Relaxed structures: Fm-3m LiF(100) on Pnma Sr2Sn(001)

6 cells of LiF(100) on 1 of Sr2Sn(001), with [011] along [010]; the film is strained by −0.3% and −4.6% in the plane and +1.9% along its normal. The learned potential PET-MAD placed the film on the substrate, for up to three pairs of terminations. DFT then relaxed up to 6 Å on each side of the interface, with the rest of the substrate held and the rest of the film rigid, and the same atoms of each slab alone.

The interface (54 F, 54 Li, 10 Sn and 20 Sr atoms), relaxed in r2SCAN+rVV10:
138
Lattice="5.3505 0 0 0 8.3881 0 0 0 56" pbc="T T F"
Sr 4.013 3.938 7.001
Sn 1.337 2.15 7.742
Sr 1.33 7.216 7.715
Sr 4.01 1.193 9.415
Sn 4.008 6.256 9.632
Sr 1.336 4.05 10.487
Sr 1.338 8.209 11.853
Sn 4.013 2.107 12.601
Sr 4.013 5.503 12.935
Sr 1.338 2.885 14.421
Sn 1.338 6.281 14.755
Sr 4.013 0.179 15.502
Sr 4.013 4.373 16.892
Sn 1.338 2.087 17.639
Sr 1.338 7.079 17.974
Sr 4.013 1.309 19.46
Sn 4.013 6.301 19.794
Sr 1.338 4.015 20.541
Sr 1.338 8.209 21.931
Sn 4.013 2.107 22.678
Sr 4.013 5.503 23.012
Sr 1.338 2.885 24.498
Sn 1.338 6.281 24.833
Sr 4.013 0.179 25.58
Sr 4.012 4.389 26.904
Sn 1.337 2.175 27.774
Sr 1.337 7.26 27.962
Sn 4.011 6.329 29.598
Sr 4.013 1.23 29.694
Sr 1.336 4.409 30.267
Li 4.004 5.404 32.411
Li 1.326 8.021 32.524
F 2.69 1.112 32.609
F 5.312 1.114 32.6
F 0.04 3.904 32.596
F 2.615 3.903 32.592
Li 4.001 7.998 32.747
Li 1.326 2.423 32.848
Li 4.002 2.545 32.858
F 0.013 6.676 32.946
F 2.64 6.674 32.943
Li 1.326 5.362 33.078
Li 2.659 1.07 34.82
Li 5.345 1.07 34.824
F 1.327 2.499 34.765
F 4.002 2.505 34.765
Li 2.684 6.711 34.842
Li 5.32 6.711 34.843
F 4.002 8.125 34.84
Li 2.685 3.91 34.887
Li 5.319 3.91 34.886
F 1.327 5.254 34.906
F 4.002 5.264 34.897
F 1.326 8.119 34.874
F 2.667 1.115 36.859
F 5.337 1.114 36.859
Li 1.327 2.491 36.885
Li 4.002 2.491 36.894
F 2.664 3.878 36.871
F 5.34 3.878 36.871
Li 1.327 5.301 36.886
Li 4.002 5.301 36.868
F 2.666 6.697 36.876
F 5.338 6.697 36.876
Li 1.327 8.092 36.856
Li 4.002 8.094 36.869
Li 2.664 1.1 38.894
Li 5.34 1.1 38.894
F 1.327 2.498 38.894
F 4.002 2.498 38.894
Li 2.664 3.896 38.894
Li 5.34 3.896 38.894
F 1.327 5.294 38.894
F 4.002 5.294 38.894
Li 2.664 6.692 38.894
Li 5.34 6.692 38.894
F 1.327 8.09 38.894
F 4.002 8.09 38.894
F 2.664 1.1 40.914
F 5.34 1.1 40.914
Li 1.327 2.498 40.914
Li 4.002 2.498 40.914
F 2.664 3.896 40.914
F 5.34 3.896 40.914
Li 1.327 5.294 40.914
Li 4.002 5.294 40.914
F 2.664 6.692 40.914
F 5.34 6.692 40.914
Li 1.327 8.09 40.914
Li 4.002 8.09 40.914
Li 2.664 1.1 42.935
Li 5.34 1.1 42.935
F 1.327 2.498 42.935
F 4.002 2.498 42.935
Li 2.664 3.896 42.935
Li 5.34 3.896 42.935
F 1.327 5.294 42.935
F 4.002 5.294 42.935
Li 2.664 6.692 42.935
Li 5.34 6.692 42.935
F 1.327 8.09 42.935
F 4.002 8.09 42.935
F 2.664 1.1 44.955
F 5.34 1.1 44.955
Li 1.327 2.498 44.955
Li 4.002 2.498 44.955
F 2.664 3.896 44.955
F 5.34 3.896 44.955
Li 1.327 5.294 44.955
Li 4.002 5.294 44.955
F 2.664 6.692 44.955
F 5.34 6.692 44.955
Li 1.327 8.09 44.955
Li 4.002 8.09 44.955
Li 2.668 1.101 46.986
Li 5.343 1.101 46.986
F 1.33 2.498 46.98
F 4.005 2.498 46.98
Li 2.668 3.897 46.986
Li 5.343 3.897 46.986
F 1.33 5.294 46.98
F 4.005 5.294 46.98
Li 2.668 6.693 46.986
Li 5.343 6.693 46.986
F 1.33 8.09 46.98
F 4.005 8.09 46.98
F 2.669 1.1 49.034
F 5.344 1.1 49.034
Li 1.33 2.496 48.952
Li 4.005 2.496 48.952
F 2.669 3.896 49.034
F 5.344 3.896 49.034
Li 1.33 5.292 48.952
Li 4.005 5.292 48.952
F 2.669 6.692 49.034
F 5.344 6.692 49.034
Li 1.33 8.088 48.952
Li 4.005 8.088 48.952

The strained slab of Fm-3m LiF(100) alone (54 F and 54 Li atoms), relaxed in r2SCAN+rVV10:
108
Lattice="5.3505 0 0 0 8.3881 0 0 0 30.24" pbc="T T F"
F 2.667 1.108 7.013
F 5.342 1.108 7.013
F 2.667 3.904 7.012
F 5.342 3.904 7.012
F 2.667 6.7 7.011
F 5.342 6.7 7.013
Li 1.329 2.506 7.071
Li 4.005 2.506 7.07
Li 1.329 5.302 7.07
Li 4.003 5.302 7.07
Li 1.33 8.097 7.071
Li 4.003 8.098 7.071
Li 2.666 1.108 9.045
Li 5.341 1.108 9.045
Li 2.666 3.904 9.044
Li 5.341 3.904 9.047
Li 2.666 6.7 9.049
Li 5.341 6.7 9.042
F 1.329 2.506 9.056
F 4.004 2.506 9.056
F 1.329 5.302 9.056
F 4.004 5.302 9.056
F 1.329 8.098 9.056
F 4.004 8.098 9.056
F 2.665 1.108 11.078
F 5.341 1.109 11.078
Li 1.328 2.506 11.079
Li 4.002 2.506 11.078
F 2.665 3.905 11.078
F 5.341 3.905 11.078
Li 1.327 5.303 11.079
Li 4.003 5.303 11.078
F 2.665 6.7 11.077
F 5.341 6.7 11.078
Li 1.327 8.098 11.078
Li 4.003 8.098 11.079
Li 2.664 1.109 13.1
Li 5.34 1.109 13.1
F 1.327 2.507 13.1
F 4.002 2.507 13.1
Li 2.664 3.905 13.1
Li 5.34 3.905 13.1
F 1.327 5.303 13.1
F 4.002 5.303 13.1
Li 2.664 6.701 13.1
Li 5.34 6.701 13.1
F 1.327 8.099 13.1
F 4.002 8.099 13.1
F 2.664 1.109 15.121
F 5.34 1.109 15.121
Li 1.327 2.507 15.121
Li 4.002 2.507 15.121
F 2.664 3.905 15.121
F 5.34 3.905 15.121
Li 1.327 5.303 15.121
Li 4.002 5.303 15.121
F 2.664 6.701 15.121
F 5.34 6.701 15.121
Li 1.327 8.099 15.121
Li 4.002 8.099 15.121
Li 2.664 1.109 17.142
Li 5.34 1.109 17.142
F 1.327 2.507 17.142
F 4.002 2.507 17.142
Li 2.664 3.905 17.142
Li 5.34 3.905 17.142
F 1.327 5.303 17.142
F 4.002 5.303 17.142
Li 2.664 6.701 17.142
Li 5.34 6.701 17.142
F 1.327 8.099 17.142
F 4.002 8.099 17.142
F 2.664 1.109 19.162
F 5.34 1.109 19.162
Li 1.327 2.507 19.162
Li 4.002 2.507 19.162
F 2.664 3.905 19.162
F 5.34 3.905 19.162
Li 1.327 5.303 19.162
Li 4.002 5.303 19.162
F 2.664 6.701 19.162
F 5.34 6.701 19.162
Li 1.327 8.099 19.162
Li 4.002 8.099 19.162
Li 2.668 1.109 21.192
Li 5.343 1.109 21.192
F 1.33 2.506 21.187
F 4.005 2.506 21.187
Li 2.668 3.905 21.192
Li 5.343 3.905 21.192
F 1.33 5.303 21.187
F 4.005 5.303 21.187
Li 2.668 6.701 21.192
Li 5.343 6.701 21.192
F 1.33 8.099 21.187
F 4.005 8.099 21.187
F 2.669 1.108 23.241
F 5.344 1.108 23.241
Li 1.33 2.505 23.159
Li 4.005 2.505 23.159
F 2.669 3.904 23.241
F 5.344 3.904 23.241
Li 1.33 5.301 23.159
Li 4.005 5.301 23.159
F 2.669 6.7 23.241
F 5.344 6.7 23.241
Li 1.33 8.097 23.159
Li 4.005 8.097 23.159
